Tetragonal RaMnSbF from first principles

The starting structure is a guess, made by putting other elements into another crystal's structure, with its cell estimated from like compounds, by learned potentials and a fit to DFT's volumes.

We optimised the atoms and lattice with plane-wave PBEsol in our DFT code, keeping the symmetry. We then ran the hybrid HSE06 (our DFT code), r2SCAN (VASP) and the hybrid HSE03 (our DFT code) on the result.

Computing times, on virtual CPUs of a shared Intel Xeon server
Method | k-points | One run
PBEsol (our DFT code) | 8×8×4 | 1.9 min on 2 CPUs
r2SCAN (VASP) | 8×8×4 | not given
HSE06 (our DFT code) | 8×8×4 | 2.9 min on 16 CPUs
HSE03 (our DFT code) | 5×5×2 | 2.1 min on 4 CPUs
One run is the wall time to compute the 8-atom cell from scratch, at fixed geometry with those k-points, plus any analysis of its bands, orbitals and charges, which differs between methods.

The formation energy's elemental references include antiferromagnetic fcc Mn. HSE06 tends to make a metal's bands too wide and its moments too large, so a GGA is often nearer to measurement. HSE03 is the screened hybrid HSE with about the range that was first printed for it, which is shorter than HSE06's. The density of states is a broadened average over interpolated bands, and can be 20% or more from the value at the Fermi level itself. Bulk RaMnSbF was computed with parallel spins. At its relaxed geometry under PBEsol, the lower of two antiparallel starts ends about 370 meV per magnetic atom lower, so the moment, gap and stability given are not the ground state's.

Property | Method and value
Formation energy (eV/atom) | PBEsol gives −1.536
Spin moment per atom (μB) | PBEsol gives 0.95, HSE06 gives 1.24, r2SCAN gives 1.14, HSE03 gives 1.21
Volume per atom (Å³) | PBEsol gives 24.47
Bulk modulus (GPa) | PBEsol gives 44
Density of states at E_F (states/eV per atom) | PBEsol gives 0.55, HSE06 gives 0.13, r2SCAN gives 0.44
Shear modulus (GPa) | PBEsol gives 16
Debye temperature from elasticity (K) | PBEsol gives 174
Highest phonon at Γ (cm⁻¹) | PBEsol gives 225

It has no band gap in PBEsol. It has none in HSE06 either.

At 0 K, PBEsol finds no imaginary vibration at the zone centre.

The crystal is tetragonal (P4/nmm). Its primitive cell in extended XYZ format, in Å:
8
Lattice="4.4978 0 0 0 4.4978 0 0 0 9.6783" pbc="T T T"
F 0 0 4.839
F 2.249 2.249 4.839
Mn 0 0 0
Mn 2.249 2.249 0
Sb 2.249 0 8.246
Sb 0 2.249 1.432
Ra 2.249 0 3.327
Ra 0 2.249 6.352